Relaxed surfaces of TaHfZr2C2N2 (Cmmm)

Miller indices refer to the conventional cell with roughly a = 9.1 Å, b = 6.5 Å, c = 3.2 Å. A slab's termination, or an adsorbate's site, needn't be the most stable one. Unless it was free, the lattice is the bulk crystal's, which may come from another functional.

A (100) slab (6 C, 3 Hf, 6 N, 3 Ta and 6 Zr atoms), relaxed in r2SCAN with the first 8 atoms held:
24
Lattice="3.2218 0 0 0 6.4495 0 0 0 26.4847" pbc="T T F"
Hf 0 0 12.087
C 1.611 1.653 12.087
Ta 0 3.225 12.087
C 1.611 4.797 12.087
N 0 0 14.398
Zr 1.611 1.612 14.38
N 0 3.225 14.363
Zr 1.611 4.837 14.38
C 1.611 1.55 7.466
C 1.611 4.899 7.466
Hf 0 3.225 7.585
Ta 0 0 7.69
N 0 0 9.768
Zr 1.611 1.643 9.822
N 0 3.225 9.781
Zr 1.611 4.806 9.822
Ta 0 0 16.642
Hf 0 3.225 16.64
C 1.611 1.584 16.699
C 1.611 4.866 16.699
Zr 1.611 1.594 18.861
Zr 1.611 4.856 18.861
N 0 0 18.975
N 0 3.225 18.961

A (021) slab (10 C, 5 Hf, 10 N, 5 Ta and 10 Zr atoms), relaxed in r2SCAN:
40
Lattice="6.4667 0 0 -0.0403 6.4666 0 0 0 24.1738" pbc="T T F"
C 3.252 3.272 7.487
N 6.428 3.258 7.538
N 3.218 6.448 7.538
C 6.391 6.431 7.464
Hf 1.615 1.625 7.617
Zr 4.841 1.624 7.604
Zr 1.594 4.851 7.604
Ta 4.819 4.849 7.707
Zr 3.231 0.015 9.835
C 1.627 1.637 9.798
N 4.836 1.632 9.783
Zr -0.005 3.231 9.835
Ta 3.204 3.224 9.841
N 1.602 4.846 9.783
C 4.809 4.839 9.761
Hf 0.019 0.019 9.851
C 0.024 0.024 12.115
N 3.224 0.018 12.087
Ta 1.611 1.621 12.087
Zr 4.844 1.621 12.087
N -0.002 3.224 12.087
C 3.198 3.218 12.058
Zr 1.591 4.854 12.087
Hf 4.824 4.854 12.087
Ta 0.018 0.019 14.333
Zr 3.228 0.011 14.339
Zr -0.009 3.228 14.339
Hf 3.203 3.223 14.323
C 1.595 1.605 14.376
N 4.853 1.61 14.391
N 1.58 4.863 14.391
C 4.84 4.87 14.413
Ta 4.83 4.86 16.467
Hf 1.607 1.617 16.557
Zr 4.847 1.618 16.57
N 6.431 3.261 16.636
Zr 1.588 4.857 16.57
N 3.221 6.451 16.636
C 3.257 3.278 16.71
C 6.397 6.437 16.687
